Relaxed crystal structures

Cr2P2O7 (C2/m), relaxed in r2SCAN+rVV10:
{"group": "C2/m", "cell": {"a": 7.003, "b": 8.379, "c": 4.548, "beta": 108.08}, "sites": [["Cr", "4h", 0, 0.312, 0.5], ["P", "4i", 0.1994, 0, 0.9085], ["O", "2a", 0, 0, 0], ["O", "4i", 0.3693, 0, 0.219], ["O", "8j", 0.2033, 0.1506, 0.7275]]}

MnP2O7 (P21), relaxed in r2SCAN+rVV10:
{"group": "P2_1", "cell": {"a": 4.674, "b": 7.642, "c": 6.836, "beta": 106.74}, "sites": [["Mn", "2a", 0.7802, 0.25, 0.2718], ["P", "2a", 0.2194, 0.4831, 0.1003], ["P", "2a", 0.6048, 0.5702, 0.4917], ["O", "2a", 0.4121, 0.6175, 0.2648], ["O", "2a", 0.408, 0.3204, 0.0956], ["O", "2a", 0.9381, 0.4396, 0.1601], ["O", "2a", 0.8727, 0.0858, 0.0963], ["O", "2a", 0.599, 0.0646, 0.37], ["O", "2a", 0.1579, 0.2103, 0.4567], ["O", "2a", 0.7242, 0.3859, 0.4841]]}

Ni2P2O7 (C2/m), relaxed in r2SCAN+rVV10:
{"group": "C2/m", "cell": {"a": 6.4, "b": 8.199, "c": 4.448, "beta": 102.64}, "sites": [["Ni", "4h", 0, 0.3131, 0.5], ["P", "4i", 0.2218, 0, 0.9082], ["O", "2a", 0, 0, 0], ["O", "4i", 0.3804, 0, 0.2193], ["O", "8j", 0.2314, 0.1553, 0.7234]]}

Fe2O(PO4) (I41/amd), relaxed in r2SCAN+rVV10:
{"group": "I4_1/amd", "origin": 2, "cell": {"a": 5.341, "c": 12.435}, "sites": [["Fe", "8c", 0, 0, 0], ["P", "4b", 0, 0.25, 0.375], ["O", "4a", 0, 0.75, 0.125], ["O", "16h", 0, 0.0111, 0.307]]}

Mn2O(PO4) (C2/c), relaxed in r2SCAN+rVV10:
{"group": "C2/c", "cell": {"a": 7.99, "b": 7.519, "c": 7.046, "beta": 121.04}, "sites": [["Mn", "4a", 0, 0, 0], ["Mn", "4c", 0.25, 0.25, 0], ["P", "4e", 0, 0.3701, 0.25], ["O", "4e", 0, 0.899, 0.25], ["O", "8f", 0.038, 0.247, 0.0996], ["O", "8f", 0.8188, 0.4861, 0.1216]]}

CrP2O7 (C2), relaxed in r2SCAN+rVV10:
{"group": "C2", "cell": {"a": 6.443, "b": 7.675, "c": 4.444, "beta": 102.6}, "sites": [["Cr", "2b", 0, 0.346, 0.5], ["P", "4c", 0.2027, -0.0053, 0.9122], ["O", "2a", 0, 0.9063, 0], ["O", "4c", 0.3685, 0.0182, 0.2106], ["O", "4c", 0.1388, 0.1708, 0.7702], ["O", "4c", 0.2632, 0.8671, 0.6823]]}

CrP2O7 (C2), relaxed in r2SCAN+rVV10:
{"group": "I2", "cell": {"a": 6.441, "b": 7.677, "c": 8.885, "beta": 102.56}, "sites": [["Cr", "4c", 0.0013, 0.346, 0.2476], ["P", "4c", 0.2024, 0.9952, 0.4563], ["P", "4c", 0.2035, 0.9945, 0.9559], ["O", "2a", 0, 0.9078, 0], ["O", "2b", 0.5, 0.4057, 0], ["O", "4c", 0.3693, 0.0172, 0.1058], ["O", "4c", 0.368, 0.0192, 0.6048], ["O", "4c", 0.1389, 0.1692, 0.3831], ["O", "4c", 0.1401, 0.1724, 0.8864], ["O", "4c", 0.2628, 0.8659, 0.341], ["O", "4c", 0.264, 0.8676, 0.8416]]}

RuP2O7 (P21), relaxed in r2SCAN+rVV10:
{"group": "P2_1", "cell": {"a": 4.804, "b": 7.812, "c": 7.009, "beta": 107.84}, "sites": [["Ru", "2a", 0.7868, 0.25, 0.2771], ["P", "2a", 0.216, 0.476, 0.0963], ["P", "2a", 0.5963, 0.5686, 0.4863], ["O", "2a", 0.4119, 0.6059, 0.2593], ["O", "2a", 0.3901, 0.3127, 0.0937], ["O", "2a", 0.9404, 0.4388, 0.1557], ["O", "2a", 0.8741, 0.0735, 0.0978], ["O", "2a", 0.6139, 0.0641, 0.3885], ["O", "2a", 0.1849, 0.2135, 0.4622], ["O", "2a", 0.7356, 0.3926, 0.4953]]}
